Relaxed surfaces of Li2HgIn2S5 (Cm)

Miller indices refer to the conventional cell with roughly a = 21.1 Å, b = 4.1 Å, c = 5.6 Å, beta = 105.0°. A slab's termination, or an adsorbate's site, needn't be the most stable one. Unless it was free, the lattice is the bulk crystal's, which may come from another functional.

A (20-1) slab (6 Hg, 12 In, 12 Li and 30 S atoms), relaxed in r2SCAN with the first 32 atoms held:
60
Lattice="8.0284 0 0 2.0071 10.5219 0 0 0 30.95" pbc="T T F"
S 4.014 5.492 11.373
S 8.028 5.492 11.373
Hg 2.007 1.004 11.558
Hg 6.021 1.004 11.558
S 4.014 9.244 12.502
S 8.028 9.244 12.502
Li 2.007 5.156 12.707
Li 6.021 5.156 12.707
S 2.007 2.829 13.523
S 6.021 2.829 13.523
Li 2.007 8.957 13.773
Li 6.021 8.957 13.773
S 2.007 6.652 14.624
S 6.021 6.652 14.624
In 4.014 2.408 14.964
In 8.028 2.408 14.964
S 4.014 0.045 15.623
S 8.028 0.045 15.623
In 4.014 6.251 16.038
In 8.028 6.251 16.038
S 4.014 3.911 16.909
S 8.028 3.911 16.909
Hg 4.014 9.945 17.094
Hg 8.028 9.945 17.094
S 4.014 7.663 18.038
S 8.028 7.663 18.038
Li 2.007 3.575 18.243
Li 6.021 3.575 18.243
S 2.007 1.249 19.06
S 6.021 1.249 19.06
Li 2.007 7.376 19.31
Li 6.021 7.376 19.31
Li 1.983 6.466 7.619
S 2.008 4.227 7.928
S 6.025 4.307 7.865
Li 9.766 10.505 8.706
Li 5.798 10.43 8.787
S 5.998 8.166 9.012
S 1.982 8.249 9.08
In 4.083 4.081 9.321
In 7.962 4.08 9.325
S 4.021 1.709 10.112
S 8.038 1.709 10.114
In 4.055 7.803 10.55
In 7.938 7.802 10.551
S 5.87 5.046 20.143
S 1.855 5.059 20.125
In 3.979 0.783 20.529
In 8.003 0.784 20.536
S 2.642 9.017 21.106
S 6.66 9.027 21.125
In 3.841 4.612 21.583
In 7.884 4.62 21.586
S 3.778 2.286 22.448
S 7.99 2.299 22.46
Hg 5.243 7.681 22.462
Hg 9.26 7.685 22.456
Li 5.879 2.162 23.361
S 3.812 6.137 23.504
S 7.812 6.159 23.498

A (010) slab (6 Hg, 12 In, 12 Li and 30 S atoms), relaxed in r2SCAN:
60
Lattice="5.7579 0 0 0.0194 20.2352 0 0 0 24.3754" pbc="T T F"
S 1.25 18.045 6.799
S 1.511 10.14 6.93
S 1.467 1.908 7.036
S 1.541 5.945 7.023
S 1.527 14.056 7.116
Li 0.14 0.027 7.365
Li 0.272 3.901 7.351
Hg 0.391 8.009 7.643
In 0.369 12.012 7.798
In 0.354 16.062 7.774
Hg 2.764 18.659 8.591
In 2.812 2.014 8.984
In 2.915 5.934 9.026
Li 2.861 10.049 9.008
S 4.368 0.057 9.234
S 4.372 3.968 9.166
S 4.189 8.07 9.202
Li 2.937 14.099 9.205
S 4.262 12.083 9.313
S 4.245 16.137 9.293
S 1.352 18.138 11.01
S 1.364 1.956 11.085
S 1.384 5.997 11.074
S 1.513 10.198 11.056
Li 5.729 3.96 11.167
S 1.447 14.124 11.171
In 5.75 16.131 11.35
Li 5.721 20.156 11.265
Hg 5.691 8.287 11.367
In 5.755 12.101 11.391
In 2.867 1.983 12.985
In 2.861 6.013 13.026
Hg 2.821 18.405 13.008
Li 2.833 10.038 13.111
S 4.316 4.006 13.205
Li 2.86 14.078 13.208
S 4.382 0.08 13.319
S 4.253 12.074 13.291
S 4.273 16.114 13.302
S 4.222 8.02 13.365
S 1.373 1.965 15.062
S 1.356 6.019 15.083
S 1.499 10.174 15.142
Li 0.048 3.981 15.17
S 1.503 14.086 15.21
S 1.319 18.188 15.173
In 0.046 16.051 15.35
In 5.701 12.132 15.392
Li 5.75 20.167 15.368
Hg 5.634 8.542 15.784
In 3.238 1.895 16.578
In 3.224 5.944 16.601
Hg 3.279 18.127 16.732
Li 3.028 10.145 17.01
Li 3.16 14.019 17.025
S 4.396 3.938 17.259
S 4.356 12.025 17.34
S 4.38 0.022 17.445
S 4.43 16.062 17.353
S 4.119 7.927 17.576

A (20-1) slab (3 Hg, 6 In, 6 Li and 15 S atoms), relaxed in r2SCAN with the first 14 atoms held:
30
Lattice="4.0142 0 0 2.0071 10.5219 0 0 0 30.1332" pbc="T T F"
S 4.014 9.244 11.685
Li 2.007 5.156 11.89
S 2.007 2.829 12.707
Li 2.007 8.957 12.956
S 2.007 6.652 13.807
In 4.014 2.408 14.148
S 4.014 0.045 14.806
In 4.014 6.251 15.221
S 4.014 3.911 16.092
Hg 4.014 9.945 16.278
S 4.014 7.663 17.222
Li 2.007 3.575 17.427
S 2.007 1.249 18.243
Li 2.007 7.376 18.493
S 2.007 4.273 7.092
Li 2.007 10.478 7.895
S 2.007 8.208 8.252
In 4.014 4.14 8.46
S 4.014 1.738 9.339
In 4.014 7.797 9.671
S 4.014 5.491 10.573
Hg 2.007 0.959 10.671
S 2.007 5.112 19.226
In 4.014 0.862 19.716
In 4.014 4.521 20.506
S 2.007 8.979 20.491
Hg 4.014 7.863 21.531
S 4.014 2.377 21.679
S 4.014 5.714 22.709
Li 2.007 4.141 22.786

A (312) slab (6 Hg, 12 In, 12 Li and 30 S atoms), relaxed in r2SCAN with the first 20 atoms held:
60
Lattice="9.8797 0 0 3.2208 11.6825 0 0 0 24.6917" pbc="T T F"
S 7.448 3.498 11.222
In 3.439 1.038 11.301
S 0.933 1.055 11.253
Li 6.669 5.822 11.31
In 3.384 8.105 11.316
S 10.776 8.119 11.296
S 7.509 10.415 11.337
Li 9.941 10.403 11.27
Hg 10.003 3.607 11.423
S 4.279 5.829 11.443
S 4.186 2.328 13.248
Li 3.407 4.652 13.336
S 7.514 6.95 13.322
In 10.002 6.935 13.342
Li 6.679 9.233 13.296
In 3.397 11.551 13.327
S 10.771 11.568 13.279
Hg 6.741 2.437 13.449
S 4.247 9.245 13.363
S 10.897 4.659 13.47
S 4.143 5.612 6.905
S 0.952 0.954 7.113
S 10.823 8.072 7.091
S 7.466 3.41 7.278
S 7.432 10.439 7.258
Li 3.259 7.848 7.363
Li 3.258 0.976 7.45
In 9.82 2.96 7.725
In 9.785 10.046 7.734
Hg 6.243 6.033 7.882
Li 10.08 6.969 9.085
Li 3.401 11.537 9.094
S 10.77 4.653 9.205
Hg 3.471 4.983 9.222
S 4.151 9.218 9.225
In 6.645 2.204 9.256
S 4.172 2.262 9.273
In 6.618 9.304 9.297
S 10.821 11.591 9.348
S 7.685 7.072 9.461
S 7.489 10.481 15.235
S 0.876 1.162 15.31
S 4.307 5.812 15.321
In 6.8 5.698 15.368
Li 3.401 8.08 15.419
S 10.855 8.115 15.37
In 10.005 10.425 15.378
Hg 3.443 1.35 15.497
S 7.641 3.425 15.535
Li 10.035 3.565 15.489
In 6.495 8.956 16.848
In 3.191 4.368 16.974
Hg 3.12 11.197 16.968
Li 9.983 6.779 17.15
Li 6.588 2.073 17.163
S 7.568 6.894 17.428
S 10.818 4.64 17.509
S 10.607 11.506 17.467
S 4.269 2.303 17.624
S 4.243 9.106 17.577

A (71-2) slab (6 Hg, 12 In, 12 Li and 30 S atoms), relaxed in r2SCAN with the first 20 atoms held:
60
Lattice="9.8797 0 0 -3.2094 11.6904 0 0 0 24.6099" pbc="T T F"
S 3.998 4.58 11.219
Hg 6.553 4.808 11.225
S 0.745 2.215 11.327
Li -0.043 6.988 11.274
S 7.447 7.107 11.335
S 0.803 9.294 11.301
In 3.29 9.304 11.324
Li 6.585 11.583 11.334
In 3.251 2.248 11.366
S 4.153 11.648 11.357
S 0.736 5.752 13.244
Hg 3.291 5.98 13.25
Li 6.575 8.16 13.299
S -2.459 10.466 13.326
In 0.028 10.476 13.348
S 4.101 1.129 13.382
Li 6.533 1.065 13.359
In -0.011 3.42 13.39
S 7.363 3.387 13.352
S 4.186 8.279 13.359
S 0.521 2.265 7.012
S 4.18 4.975 6.983
S 0.8 9.458 7.147
Hg 2.727 3.208 7.193
S 7.359 6.988 7.273
S 4.062 11.644 7.28
Li 6.422 4.72 7.423
Li 3.109 9.39 7.467
In -0.174 7.433 7.771
In 9.594 0.163 7.87
Li 3.368 5.764 9.077
S 3.924 1.15 9.247
S 7.24 3.359 9.22
Hg -0.161 3.68 9.226
Li 0.119 10.492 9.206
In 6.373 1.033 9.347
S 0.923 5.885 9.294
S 4.039 8.118 9.277
In 6.493 8.091 9.301
S -2.368 10.412 9.406
S 4.147 4.496 15.333
S 7.356 6.988 15.294
S 4.198 11.576 15.31
S 0.854 2.301 15.398
In 6.66 4.665 15.414
Li 3.265 9.3 15.4
S 0.885 9.393 15.372
In -3.174 11.654 15.393
Li 3.267 2.15 15.48
Hg 0.056 7.027 15.477
In 6.27 1.365 16.883
In 3.07 6.028 16.909
Hg 6.242 8.573 16.991
Li -0.103 3.551 17.172
Li -0.044 10.66 17.15
S 7.391 3.465 17.432
S 4.043 1.133 17.514
S 0.799 5.705 17.53
S -2.435 10.634 17.48
S 3.911 8.154 17.559
